Relaxed structures from a DFT study of these cases:
- the reaction O-H* + MoO2Cl2 → O-MoO2Cl* + HCl at a full inhibitor layer of acetic acid (bound by AcOH + OH* → C2H3O2* + H2O; 3.9 per nm²), less one molecule per cell, on amorphous Ta2O5 with 4.7 OH per nm²
- the reaction [C2H3O2]* + MoO2Cl2 → Cl* + [C2H3O2]MoO2Cl* at a full inhibitor layer of acetic acid (bound by AcOH + OH* → C2H3O2* + H2O; 3.9 per nm²), less one molecule per cell, on amorphous Ta2O5 with 4.7 OH per nm²
- the reaction O-H* + MoO2Cl2 → O-MoOCl2(OH)* at a full inhibitor layer of acetic acid (bound by AcOH + OH* → C2H3O2* + H2O; 3.9 per nm²), less one molecule per cell, on amorphous Ta2O5 with 4.7 OH per nm²
- MoO2Cl2 adsorbed on a full inhibitor layer of acetic acid (bound by AcOH + OH* → C2H3O2* + H2O; 3.9 per nm²), less one molecule per cell, on amorphous Ta2O5 with 4.7 OH per nm²
- the reaction [C2H3O2]* + MoO2Cl2 → Cl* + [C2H3O2]MoO2Cl* at a full inhibitor layer of acetic acid (bound by AcOH + OH* → C2H3O2* + H2O; 3.9 per nm²) on amorphous Ta2O5 with 4.7 OH per nm²
- MoO2Cl2 adsorbed on a full inhibitor layer of acetic acid (bound by AcOH + OH* → C2H3O2* + H2O; 3.9 per nm²) on amorphous Ta2O5 with 4.7 OH per nm²

They can include metastable forms and reference structures, such as a clean host or a free molecule. Learned potentials proposed many of the starting structures, and made any amorphous part.

A slab (C8Cl2H20MoO72Ta24), relaxed in r2SCAN+rVV10 with the first 49 atoms held:
127
Lattice="11.1278 0 0 -0.443 11.4116 0 0 0 27.5" pbc="T T F"
H 3.724 9.519 6
H 2.882 7.387 6.176
O 2.842 9.295 6.318
O 2.924 6.495 6.567
H 0.595 9.244 6.573
H 1.854 0.684 7.546
O 0.745 9.534 7.479
H 6.773 5.905 7.679
O 9.882 7.999 7.74
O 7.698 6.181 7.752
O 4.599 10.291 7.785
O 2.536 0.328 8.125
O 4.84 5.154 8.054
Ta 2.679 9.712 8.248
Ta 3.183 6.081 8.387
O 7.596 0.341 8.471
O 9.711 10.951 8.577
H 5.228 4.593 8.747
O 1.61 5.16 8.701
O 10.525 2.332 8.774
O 10.202 5.142 8.752
Ta 9.133 6.652 8.841
O 3.209 7.957 8.753
Ta 5.841 0.005 9.033
O 1.934 2.64 8.963
Ta 10.502 9.309 9.037
O 4.866 1.625 9.154
Ta 9.224 1.087 9.33
Ta 0.371 3.85 9.551
O 7.918 2.576 9.663
O 1.227 9.525 9.707
Ta 3.028 1.444 9.814
O 8.508 8.423 9.819
O 3.427 10.754 9.916
O -0.254 7.551 10.129
O 3.652 5.793 10.381
O 8.093 5.995 10.474
O 5.946 4.169 10.618
O 5.814 10.594 10.649
Ta 7.89 4.029 10.814
O 9.86 3.814 10.904
O 9.649 0.663 11.041
O 5.704 8.032 10.97
O 10.435 9.963 11.014
O 1.763 1.004 11.234
O 3.557 2.826 11.165
O 1.224 3.877 11.188
Ta 7.494 7.897 11.373
O 2.809 8.551 11.393
Ta 4.334 4.618 11.557
Ta 0.795 8.449 11.559
Ta 4.344 9.565 11.592
Ta 0.244 0.015 12.212
O -0.071 2.036 12.528
O 1.309 6.771 12.476
O 7.756 9.394 12.465
O 7.993 3.504 12.571
O 3.717 11.097 12.594
Ta 1.935 2.704 12.715
O 1.005 9.985 12.703
O 10.278 8.062 12.782
O 5.377 5.544 12.868
Ta 10.015 3.573 12.988
O 2.931 4.605 12.981
O 9.952 5.419 12.979
O 7.704 6.826 13.013
O 4.894 8.924 13.353
O 1.598 0.882 13.693
O 3.53 2.291 13.726
O 9.773 11.102 13.712
O 0.766 3.918 13.811
Ta 1.751 5.843 14.023
Ta 9.663 6.953 14.128
Ta 3.463 0.392 14.214
Ta 8.294 10.11 14.171
Ta 6.537 5.888 14.322
O 6.81 11.256 14.266
O 3.012 7.117 14.568
O 9.307 3.091 14.72
O 6.358 4.099 15.028
O 0.165 6.552 14.971
O 8.702 8.436 14.99
O 2.961 9.964 14.969
Ta 4.198 8.567 15.066
O 5.078 0.762 15.177
O 8.328 5.647 15.176
O 5.649 7.091 15.35
O 2.318 4.839 15.823
Ta 7.958 3.619 15.912
Ta 6.595 0.12 16.1
O 8.144 10.753 16.134
O 2.635 0.793 16.175
O 5.434 9.702 16.176
H 4.366 2.916 16.28
O 7.374 1.941 16.436
C 2.485 3.812 16.521
O 1.492 3.044 16.794
H 8.539 10.363 16.92
C 3.854 3.524 17.034
O 3.46 7.975 17.048
H 4.413 4.452 17.137
Mo 1.482 1.068 17.445
O 9.197 4.316 17.469
Cl 0.466 10.224 17.544
H 5.397 9.071 17.56
O 7.075 4.709 17.66
O 5.204 0.612 17.794
Cl 10.38 1.555 17.769
H 3.842 2.953 17.959
C 8.243 4.892 18.104
C 3.923 8.088 18.194
O 6.697 11.155 18.198
O 5.061 8.659 18.447
C 6.044 0.215 18.649
O 2.318 1.268 18.881
H 8.947 6.702 18.875
H 2.644 6.663 19.098
C 8.539 5.766 19.265
C 3.153 7.587 19.364
H 2.386 8.333 19.589
H 7.635 5.979 19.829
H 9.305 5.311 19.891
C 5.779 0.276 20.111
H 3.792 7.456 20.233
H 4.817 0.742 20.304
H 5.349 10.67 20.507
H 6.583 0.826 20.601

A slab (C8H20O70Ta24), relaxed in r2SCAN+rVV10 with the first 49 atoms held:
122
Lattice="11.1278 0 0 -0.443 11.4116 0 0 0 27.5" pbc="T T F"
H 3.724 9.519 6
H 2.882 7.387 6.176
O 2.842 9.295 6.318
O 2.924 6.495 6.567
H 0.595 9.244 6.573
H 1.854 0.684 7.546
O 0.745 9.534 7.479
H 6.773 5.905 7.679
O 9.882 7.999 7.74
O 7.698 6.181 7.752
O 4.599 10.291 7.785
O 2.536 0.328 8.125
O 4.84 5.154 8.054
Ta 2.679 9.712 8.248
Ta 3.183 6.081 8.387
O 7.596 0.341 8.471
O 9.711 10.951 8.577
H 5.228 4.593 8.747
O 1.61 5.16 8.701
O 10.525 2.332 8.774
O 10.202 5.142 8.752
Ta 9.133 6.652 8.841
O 3.209 7.957 8.753
Ta 5.841 0.005 9.033
O 1.934 2.64 8.963
Ta 10.502 9.309 9.037
O 4.866 1.625 9.154
Ta 9.224 1.087 9.33
Ta 0.371 3.85 9.551
O 7.918 2.576 9.663
O 1.227 9.525 9.707
Ta 3.028 1.444 9.814
O 8.508 8.423 9.819
O 3.427 10.754 9.916
O -0.254 7.551 10.129
O 3.652 5.793 10.381
O 8.093 5.995 10.474
O 5.946 4.169 10.618
O 5.814 10.594 10.649
Ta 7.89 4.029 10.814
O 9.86 3.814 10.904
O 9.649 0.663 11.041
O 5.704 8.032 10.97
O 10.435 9.963 11.014
O 1.763 1.004 11.234
O 3.557 2.826 11.165
O 1.224 3.877 11.188
Ta 7.494 7.897 11.373
O 2.809 8.551 11.393
Ta 4.329 4.612 11.561
Ta 0.783 8.419 11.572
Ta 4.362 9.524 11.555
Ta 0.241 0 12.215
O -0.05 2.025 12.546
O 1.289 6.793 12.495
O 7.698 9.408 12.463
O 3.783 11.155 12.5
O 7.977 3.5 12.563
Ta 1.931 2.73 12.725
O 10.221 8.058 12.732
O 1.007 9.986 12.71
O 5.375 5.503 12.902
Ta 10.012 3.568 12.98
O 2.907 4.617 12.966
O 9.925 5.412 12.991
O 7.67 6.827 13.009
O 4.868 8.982 13.35
O 3.564 2.285 13.657
O 9.723 11.098 13.689
O 1.623 0.883 13.767
O 0.748 3.927 13.819
Ta 3.492 0.375 14.064
Ta 1.749 5.837 14.087
Ta 9.633 6.97 14.11
Ta 8.216 10.155 14.164
O 6.729 11.33 14.28
Ta 6.512 5.906 14.355
O 2.995 7.196 14.521
O 9.261 3.038 14.665
O 0.132 6.605 14.948
O 8.663 8.475 14.949
O 2.919 10.045 14.982
Ta 4.151 8.612 15.062
O 6.315 4.18 15.185
O 8.33 5.649 15.171
O 4.905 0.782 15.302
O 5.627 7.16 15.327
O 2.282 4.983 15.781
Ta 7.983 3.612 15.913
Ta 6.506 0.162 16.112
O 8.07 10.745 16.136
O 5.389 9.746 16.178
O 7.357 1.952 16.434
H 3.861 3.139 16.459
H 8.354 10.216 16.886
C 2.451 4.666 17.047
O 3.461 7.999 17.047
O 9.634 3.941 17.216
C 3.659 3.807 17.295
H 4.53 4.464 17.385
H 5.429 9.043 17.543
O 7.674 4.646 17.798
O 5.185 0.684 17.885
O 1.712 5.061 17.931
C 8.927 4.602 18.044
H 3.548 3.248 18.221
C 3.971 8.043 18.181
O 6.67 11.171 18.186
O 5.127 8.588 18.412
C 6.05 0.253 18.692
H 10.444 5.804 18.843
H 2.651 6.638 19.06
C 9.555 5.279 19.199
C 3.253 7.495 19.359
H 8.853 5.945 19.692
H 2.58 8.276 19.725
H 9.912 4.518 19.896
C 5.87 0.3 20.169
H 3.952 7.245 20.154
H 4.928 0.775 20.426
H 6.703 0.846 20.613
H 5.46 10.693 20.559

A slab (C8Cl2H20MoO72Ta24), relaxed in r2SCAN+rVV10 with the first 49 atoms held:
127
Lattice="11.1278 0 0 -0.443 11.4116 0 0 0 27.5" pbc="T T F"
H 3.724 9.519 6
H 2.882 7.387 6.176
O 2.842 9.295 6.318
O 2.924 6.495 6.567
H 0.595 9.244 6.573
H 1.854 0.684 7.546
O 0.745 9.534 7.479
H 6.773 5.905 7.679
O 9.882 7.999 7.74
O 7.698 6.181 7.752
O 4.599 10.291 7.785
O 2.536 0.328 8.125
O 4.84 5.154 8.054
Ta 2.679 9.712 8.248
Ta 3.183 6.081 8.387
O 7.596 0.341 8.471
O 9.711 10.951 8.577
H 5.228 4.593 8.747
O 1.61 5.16 8.701
O 10.525 2.332 8.774
O 10.202 5.142 8.752
Ta 9.133 6.652 8.841
O 3.209 7.957 8.753
Ta 5.841 0.005 9.033
O 1.934 2.64 8.963
Ta 10.502 9.309 9.037
O 4.866 1.625 9.154
Ta 9.224 1.087 9.33
Ta 0.371 3.85 9.551
O 7.918 2.576 9.663
O 1.227 9.525 9.707
Ta 3.028 1.444 9.814
O 8.508 8.423 9.819
O 3.427 10.754 9.916
O -0.254 7.551 10.129
O 3.652 5.793 10.381
O 8.093 5.995 10.474
O 5.946 4.169 10.618
O 5.814 10.594 10.649
Ta 7.89 4.029 10.814
O 9.86 3.814 10.904
O 9.649 0.663 11.041
O 5.704 8.032 10.97
O 10.435 9.963 11.014
O 1.763 1.004 11.234
O 3.557 2.826 11.165
O 1.224 3.877 11.188
Ta 7.494 7.897 11.373
O 2.809 8.551 11.393
Ta 4.344 4.613 11.548
Ta 0.793 8.439 11.584
Ta 4.377 9.512 11.583
Ta 0.239 0.025 12.193
O 7.698 9.491 12.357
O 1.326 6.758 12.451
O 3.829 11.203 12.469
O -0.052 2.042 12.557
O 7.993 3.542 12.573
Ta 1.933 2.721 12.708
O 1.026 10.023 12.678
O 5.397 5.534 12.858
Ta 10.036 3.638 12.991
O 2.953 4.586 12.967
O 7.72 6.878 13.01
O 10.352 8.099 12.954
O 9.925 5.477 13.101
O 4.853 8.98 13.338
O 3.535 2.295 13.66
O 9.702 11.158 13.666
O 1.613 0.858 13.786
O 0.787 3.938 13.801
Ta 3.53 0.374 14.042
Ta 1.823 5.853 14.005
Ta 8.09 10.347 14.014
O 7.194 0.199 14.23
Ta 6.536 5.929 14.314
Ta 9.702 7.006 14.32
O 3.033 7.146 14.575
O 9.326 3.124 14.692
O 8.377 8.591 14.813
O 2.933 10.06 14.9
O 0.27 6.438 14.95
O 6.357 4.177 15.126
O 8.32 5.705 15.19
Ta 4.179 8.635 15.157
H 0.374 11.358 15.216
O 4.885 0.84 15.31
O 5.64 7.176 15.259
H 0.845 2.701 15.74
Ta 7.991 3.655 15.924
O 2.372 4.842 15.875
O 5.445 9.85 15.99
Ta 6.483 0.224 16.123
O 8.034 10.579 16.084
O 7.459 1.966 16.438
O 9.813 7.675 16.397
Cl 0.175 10.767 16.366
H 2.284 1.944 16.478
C 1.501 2.699 16.602
C 2.192 4.003 16.782
Mo 8.644 8.933 16.874
O 3.534 8.281 17.013
H 1.047 7.176 17.127
O 9.622 4.159 17.254
O 7.322 8.102 17.448
H 0.956 2.441 17.507
C 3.079 7.289 17.713
O 5.199 0.755 17.829
O 7.576 4.623 17.782
O 2.64 4.194 17.978
C 1.621 7.355 18.042
C 8.816 4.722 18.067
H 3.151 5.103 18.063
O 3.818 6.369 18.07
O 6.638 11.175 18.163
H 1.361 8.359 18.38
C 6.001 0.226 18.654
H 1.352 6.614 18.792
Cl 9.573 9.661 18.84
H 9.648 6.452 18.878
C 9.297 5.483 19.241
H 10.146 4.974 19.694
H 8.494 5.643 19.955
C 5.694 0.109 20.101
H 4.818 10.532 20.271
H 4.971 0.864 20.398
H 6.609 0.178 20.685

A slab (C8ClH19MoO72Ta24), relaxed in r2SCAN+rVV10 with the first 49 atoms held:
125
Lattice="11.1278 0 0 -0.443 11.4116 0 0 0 27.5" pbc="T T F"
H 3.724 9.519 6
H 2.882 7.387 6.176
O 2.842 9.295 6.318
O 2.924 6.495 6.567
H 0.595 9.244 6.573
H 1.854 0.684 7.546
O 0.745 9.534 7.479
H 6.773 5.905 7.679
O 9.882 7.999 7.74
O 7.698 6.181 7.752
O 4.599 10.291 7.785
O 2.536 0.328 8.125
O 4.84 5.154 8.054
Ta 2.679 9.712 8.248
Ta 3.183 6.081 8.387
O 7.596 0.341 8.471
O 9.711 10.951 8.577
H 5.228 4.593 8.747
O 1.61 5.16 8.701
O 10.525 2.332 8.774
O 10.202 5.142 8.752
Ta 9.133 6.652 8.841
O 3.209 7.957 8.753
Ta 5.841 0.005 9.033
O 1.934 2.64 8.963
Ta 10.502 9.309 9.037
O 4.866 1.625 9.154
Ta 9.224 1.087 9.33
Ta 0.371 3.85 9.551
O 7.918 2.576 9.663
O 1.227 9.525 9.707
Ta 3.028 1.444 9.814
O 8.508 8.423 9.819
O 3.427 10.754 9.916
O -0.254 7.551 10.129
O 3.652 5.793 10.381
O 8.093 5.995 10.474
O 5.946 4.169 10.618
O 5.814 10.594 10.649
Ta 7.89 4.029 10.814
O 9.86 3.814 10.904
O 9.649 0.663 11.041
O 5.704 8.032 10.97
O 10.435 9.963 11.014
O 1.763 1.004 11.234
O 3.557 2.826 11.165
O 1.224 3.877 11.188
Ta 7.494 7.897 11.373
O 2.809 8.551 11.393
Ta 4.345 4.616 11.55
Ta 0.796 8.447 11.579
Ta 4.374 9.515 11.587
Ta 0.237 0.029 12.209
O 7.691 9.497 12.344
O -0.062 2.045 12.544
O 1.332 6.765 12.451
O 3.794 11.18 12.487
O 7.993 3.541 12.574
Ta 1.941 2.711 12.705
O 1.032 10.026 12.682
O 5.399 5.554 12.85
Ta 10.04 3.638 12.987
O 2.964 4.579 12.973
O 7.73 6.892 13.02
O 10.352 8.108 12.953
O 9.921 5.48 13.085
O 4.843 8.976 13.348
O 3.539 2.273 13.663
O 9.693 11.156 13.676
O 1.598 0.877 13.755
O 0.788 3.937 13.79
Ta 1.824 5.848 14
Ta 8.059 10.379 13.991
Ta 3.468 0.35 14.051
O 7.151 0.22 14.199
Ta 6.533 5.937 14.314
Ta 9.697 7.006 14.3
O 3.034 7.137 14.594
O 9.328 3.135 14.693
O 8.361 8.619 14.822
O 0.263 6.415 14.933
O 2.909 10.043 14.948
O 6.35 4.186 15.114
O 8.317 5.713 15.194
Ta 4.18 8.63 15.168
O 4.833 0.826 15.328
O 5.653 7.178 15.279
H 0.826 2.669 15.715
Ta 7.983 3.661 15.914
O 2.365 4.803 15.86
O 5.462 9.847 15.987
O 8.043 10.636 16.034
Ta 6.447 0.241 16.102
O 9.855 7.711 16.343
O 7.434 1.976 16.413
H 2.241 1.883 16.468
C 1.478 2.66 16.58
C 2.202 3.95 16.755
Mo 8.756 9.034 16.814
O 3.58 8.242 17.035
H 1.107 7.077 17.097
O 9.594 4.152 17.273
H 0.921 2.431 17.487
C 3.133 7.219 17.698
O 7.569 8.307 17.732
O 5.2 0.739 17.841
O 7.542 4.618 17.775
O 2.691 4.115 17.941
H 3.21 5.019 18.02
O 3.878 6.295 18.028
C 1.671 7.257 18.018
C 8.777 4.711 18.077
O 6.677 11.221 18.136
Cl 10.139 10.148 18.248
H 1.393 8.252 18.364
C 6.041 0.243 18.65
H 1.407 6.502 18.756
H 9.369 6.507 18.949
C 9.236 5.467 19.263
H 10.192 5.086 19.612
H 8.48 5.448 20.044
C 5.774 0.132 20.106
H 4.929 10.546 20.295
H 5.038 0.871 20.415
H 6.701 0.232 20.667

A slab (C8Cl2H20MoO72Ta24), relaxed in r2SCAN+rVV10 with the first 49 atoms held:
127
Lattice="11.1278 0 0 -0.443 11.4116 0 0 0 27.5" pbc="T T F"
H 3.724 9.519 6
H 2.882 7.387 6.176
O 2.842 9.295 6.318
O 2.924 6.495 6.567
H 0.595 9.244 6.573
H 1.854 0.684 7.546
O 0.745 9.534 7.479
H 6.773 5.905 7.679
O 9.882 7.999 7.74
O 7.698 6.181 7.752
O 4.599 10.291 7.785
O 2.536 0.328 8.125
O 4.84 5.154 8.054
Ta 2.679 9.712 8.248
Ta 3.183 6.081 8.387
O 7.596 0.341 8.471
O 9.711 10.951 8.577
H 5.228 4.593 8.747
O 1.61 5.16 8.701
O 10.525 2.332 8.774
O 10.202 5.142 8.752
Ta 9.133 6.652 8.841
O 3.209 7.957 8.753
Ta 5.841 0.005 9.033
O 1.934 2.64 8.963
Ta 10.502 9.309 9.037
O 4.866 1.625 9.154
Ta 9.224 1.087 9.33
Ta 0.371 3.85 9.551
O 7.918 2.576 9.663
O 1.227 9.525 9.707
Ta 3.028 1.444 9.814
O 8.508 8.423 9.819
O 3.427 10.754 9.916
O -0.254 7.551 10.129
O 3.652 5.793 10.381
O 8.093 5.995 10.474
O 5.946 4.169 10.618
O 5.814 10.594 10.649
Ta 7.89 4.029 10.814
O 9.86 3.814 10.904
O 9.649 0.663 11.041
O 5.704 8.032 10.97
O 10.435 9.963 11.014
O 1.763 1.004 11.234
O 3.557 2.826 11.165
O 1.224 3.877 11.188
Ta 7.494 7.897 11.373
O 2.809 8.551 11.393
Ta 4.338 4.614 11.554
Ta 0.797 8.455 11.556
Ta 4.371 9.516 11.59
Ta 0.238 0.018 12.216
O -0.062 2.036 12.538
O 1.311 6.778 12.475
O 7.693 9.383 12.501
O 3.788 11.198 12.468
O 7.987 3.504 12.569
Ta 1.936 2.715 12.707
O 1.007 9.997 12.704
O 10.273 8.066 12.786
O 5.387 5.535 12.867
Ta 10.014 3.576 12.987
O 2.935 4.617 12.978
O 9.942 5.429 12.971
O 7.71 6.831 13.011
O 4.787 8.978 13.36
O 1.619 0.889 13.733
O 3.531 2.314 13.694
O 9.709 11.168 13.681
O 0.761 3.936 13.794
Ta 3.515 0.38 14.047
Ta 1.765 5.845 14.014
Ta 9.67 6.944 14.126
O 7.233 0.073 14.207
Ta 8.19 10.257 14.159
Ta 6.512 5.931 14.331
O 2.984 7.119 14.615
O 9.322 3.131 14.714
O 0.166 6.523 14.96
O 8.701 8.492 15.001
O 2.891 10.073 14.954
O 6.319 4.188 15.145
O 4.965 0.779 15.209
O 8.324 5.678 15.167
O 5.636 7.218 15.246
Ta 4.107 8.636 15.17
H 1.049 2.477 15.601
Ta 7.966 3.67 15.923
O 2.274 4.804 15.863
Ta 6.553 0.193 16.094
O 5.396 9.791 16.111
O 7.975 10.543 16.113
O 7.438 1.962 16.396
Cl -0.265 10.04 16.482
C 1.393 2.664 16.609
C 2.225 3.893 16.718
H 1.945 1.815 17.013
O 3.492 8.194 17.029
H 6.378 8.924 16.993
Mo 8.891 8.923 17.145
H 0.513 2.813 17.241
H 1.077 6.974 17.25
O 9.603 7.4 17.217
O 9.501 4.122 17.366
O 7.16 8.404 17.371
O 5.181 0.805 17.73
C 3.144 7.129 17.684
O 2.886 3.983 17.823
O 7.438 4.634 17.763
H 3.372 4.905 17.898
O 3.953 6.225 17.908
C 8.653 4.674 18.146
C 1.715 7.096 18.13
O 6.61 11.252 18.182
C 5.964 0.347 18.61
H 1.443 8.054 18.574
H 1.539 6.28 18.828
Cl 9.199 9.674 19.278
C 9.038 5.304 19.429
H 10.116 5.406 19.5
H 8.551 6.275 19.51
C 5.639 0.361 20.059
H 8.666 4.68 20.245
H 4.829 1.057 20.261
H 4.888 10.766 20.349
H 6.529 0.609 20.636

A slab (C8H20O70Ta24), relaxed in r2SCAN+rVV10 with the first 49 atoms held:
122
Lattice="11.1278 0 0 -0.443 11.4116 0 0 0 27.5" pbc="T T F"
H 3.724 9.519 6
H 2.882 7.387 6.176
O 2.842 9.295 6.318
O 2.924 6.495 6.567
H 0.595 9.244 6.573
H 1.854 0.684 7.546
O 0.745 9.534 7.479
H 6.773 5.905 7.679
O 9.882 7.999 7.74
O 7.698 6.181 7.752
O 4.599 10.291 7.785
O 2.536 0.328 8.125
O 4.84 5.154 8.054
Ta 2.679 9.712 8.248
Ta 3.183 6.081 8.387
O 7.596 0.341 8.471
O 9.711 10.951 8.577
H 5.228 4.593 8.747
O 1.61 5.16 8.701
O 10.525 2.332 8.774
O 10.202 5.142 8.752
Ta 9.133 6.652 8.841
O 3.209 7.957 8.753
Ta 5.841 0.005 9.033
O 1.934 2.64 8.963
Ta 10.502 9.309 9.037
O 4.866 1.625 9.154
Ta 9.224 1.087 9.33
Ta 0.371 3.85 9.551
O 7.918 2.576 9.663
O 1.227 9.525 9.707
Ta 3.028 1.444 9.814
O 8.508 8.423 9.819
O 3.427 10.754 9.916
O -0.254 7.551 10.129
O 3.652 5.793 10.381
O 8.093 5.995 10.474
O 5.946 4.169 10.618
O 5.814 10.594 10.649
Ta 7.89 4.029 10.814
O 9.86 3.814 10.904
O 9.649 0.663 11.041
O 5.704 8.032 10.97
O 10.435 9.963 11.014
O 1.763 1.004 11.234
O 3.557 2.826 11.165
O 1.224 3.877 11.188
Ta 7.494 7.897 11.373
O 2.809 8.551 11.393
Ta 4.329 4.611 11.561
Ta 0.784 8.418 11.572
Ta 4.362 9.525 11.553
Ta 0.24 0 12.215
O -0.051 2.024 12.544
O 1.281 6.788 12.49
O 7.701 9.406 12.464
O 3.777 11.157 12.496
O 7.975 3.502 12.564
Ta 1.93 2.731 12.722
O 10.221 8.059 12.735
O 1.006 9.986 12.71
O 5.377 5.503 12.9
Ta 10.01 3.567 12.983
O 2.909 4.618 12.973
O 9.925 5.411 12.993
O 7.674 6.825 13.009
O 4.88 8.996 13.345
O 3.567 2.282 13.645
O 9.724 11.097 13.691
O 1.621 0.887 13.772
O 0.748 3.924 13.822
Ta 3.492 0.378 14.062
Ta 1.759 5.847 14.089
Ta 9.634 6.97 14.111
Ta 8.218 10.154 14.165
O 6.736 11.333 14.28
Ta 6.514 5.904 14.352
O 3.021 7.192 14.488
O 9.266 3.04 14.669
O 0.137 6.605 14.947
O 8.667 8.475 14.952
O 2.919 10.042 14.979
Ta 4.159 8.619 15.055
O 6.316 4.177 15.187
O 8.329 5.649 15.175
O 4.909 0.782 15.293
O 5.644 7.174 15.314
O 2.244 5.018 15.815
Ta 7.98 3.617 15.916
Ta 6.508 0.166 16.111
H 1.411 2.488 16.135
O 8.069 10.739 16.139
O 5.389 9.75 16.174
O 7.371 1.947 16.432
H 3.137 2.675 16.466
C 2.137 2.893 16.847
C 1.937 4.379 16.933
H 8.345 10.201 16.886
O 3.501 7.952 17.019
O 9.679 3.985 17.181
H 5.459 9.006 17.522
H 1.991 2.428 17.819
O 7.701 4.583 17.815
O 5.18 0.693 17.872
O 1.547 4.955 17.929
C 8.963 4.587 18.04
C 4.075 7.882 18.12
O 6.652 11.158 18.187
O 5.204 8.479 18.363
C 6.026 0.234 18.685
H 2.466 6.841 19.026
H 9.361 6.35 19.093
H 10.627 5.102 19.237
C 9.555 5.281 19.205
C 3.504 7.081 19.231
H 4.056 6.138 19.274
H 9.057 4.957 20.119
C 5.81 0.231 20.157
H 3.646 7.594 20.181
H 4.878 0.729 20.411
H 5.35 10.608 20.503
H 6.652 0.722 20.647

A slab (C8Cl2H20MoO72Ta24), relaxed in r2SCAN+rVV10 with the first 49 atoms held:
127
Lattice="11.1278 0 0 -0.443 11.4116 0 0 0 27.5" pbc="T T F"
H 3.724 9.519 6
H 2.882 7.387 6.176
O 2.842 9.295 6.318
O 2.924 6.495 6.567
H 0.595 9.244 6.573
H 1.854 0.684 7.546
O 0.745 9.534 7.479
H 6.773 5.905 7.679
O 9.882 7.999 7.74
O 7.698 6.181 7.752
O 4.599 10.291 7.785
O 2.536 0.328 8.125
O 4.84 5.154 8.054
Ta 2.679 9.712 8.248
Ta 3.183 6.081 8.387
O 7.596 0.341 8.471
O 9.711 10.951 8.577
H 5.228 4.593 8.747
O 1.61 5.16 8.701
O 10.525 2.332 8.774
O 10.202 5.142 8.752
Ta 9.133 6.652 8.841
O 3.209 7.957 8.753
Ta 5.841 0.005 9.033
O 1.934 2.64 8.963
Ta 10.502 9.309 9.037
O 4.866 1.625 9.154
Ta 9.224 1.087 9.33
Ta 0.371 3.85 9.551
O 7.918 2.576 9.663
O 1.227 9.525 9.707
Ta 3.028 1.444 9.814
O 8.508 8.423 9.819
O 3.427 10.754 9.916
O -0.254 7.551 10.129
O 3.652 5.793 10.381
O 8.093 5.995 10.474
O 5.946 4.169 10.618
O 5.814 10.594 10.649
Ta 7.89 4.029 10.814
O 9.86 3.814 10.904
O 9.649 0.663 11.041
O 5.704 8.032 10.97
O 10.435 9.963 11.014
O 1.763 1.004 11.234
O 3.557 2.826 11.165
O 1.224 3.877 11.188
Ta 7.494 7.897 11.373
O 2.809 8.551 11.393
Ta 4.335 4.609 11.559
Ta 0.785 8.451 11.558
Ta 4.369 9.516 11.56
Ta 0.22 0.019 12.223
O -0.063 2.038 12.546
O 1.305 6.784 12.462
O 7.707 9.403 12.463
O 3.781 11.129 12.508
O 7.979 3.523 12.568
Ta 1.93 2.719 12.724
O 10.265 8.07 12.748
O 1.014 10.011 12.699
O 5.396 5.482 12.9
Ta 10.009 3.592 12.989
O 2.92 4.593 12.978
O 9.97 5.434 12.973
O 7.703 6.821 13.003
O 4.871 8.948 13.348
O 3.548 2.232 13.64
O 9.69 11.109 13.681
O 1.579 0.876 13.781
O 0.764 3.922 13.839
Ta 1.742 5.854 14.019
Ta 3.441 0.317 14.062
Ta 9.648 6.977 14.118
Ta 8.19 10.157 14.174
Ta 6.556 5.858 14.35
O 6.652 11.263 14.28
O 3.041 7.096 14.525
O 9.251 3.128 14.677
O 0.161 6.602 14.942
O 2.898 9.96 14.939
O 8.672 8.488 14.951
Ta 4.176 8.57 15.069
O 6.392 4.157 15.193
O 8.385 5.673 15.174
O 4.817 0.719 15.323
O 5.668 7.122 15.317
O 2.262 4.922 15.827
Ta 8.034 3.602 16.034
Ta 6.458 0.159 16.121
O 8.037 10.788 16.127
O 5.341 9.71 16.204
O 7.245 1.955 16.358
H 3.318 2.798 16.519
C 1.868 4.316 16.857
H 8.395 10.382 16.921
H 1.683 2.226 16.968
O 3.389 7.95 17
C 2.456 2.979 17.158
H 7.348 7.429 17.24
Cl 9.962 2.753 17.463
O 7.76 4.774 17.633
O 0.995 4.862 17.608
H 5.17 9.196 17.653
O 5.18 0.732 17.887
C 8.423 5.812 18.061
H 2.722 2.886 18.21
C 7.628 7.06 18.232
C 3.728 8.122 18.187
O 6.643 11.178 18.163
O 9.633 5.786 18.31
O 4.777 8.813 18.518
C 6.072 0.345 18.691
H 6.703 6.832 18.762
H 8.202 7.814 18.763
H 1.882 7.684 19.113
H 3.079 6.429 19.248
Mo -0.058 4.366 19.316
C 2.944 7.512 19.286
O 0.909 3.054 19.732
C 6 0.561 20.155
O 0.586 5.649 20.199
H 3.251 7.884 20.258
H 5.016 0.922 20.444
H 6.761 1.298 20.428
Cl 9.196 3.857 20.584
H 5.803 11.047 20.675
